Relaxed structures: bilayer MnI2

The layers stand free in vacuum.

One layer alone (2 I and 1 Mn atoms), relaxed in r2SCAN+rVV10:
3
Lattice="4.1196 0 0 -2.0598 3.5676 0 0 0 25.92" pbc="T T F"
I 2.06 1.189 14.729
Mn 0 0 16.391
I 0 2.378 18.052
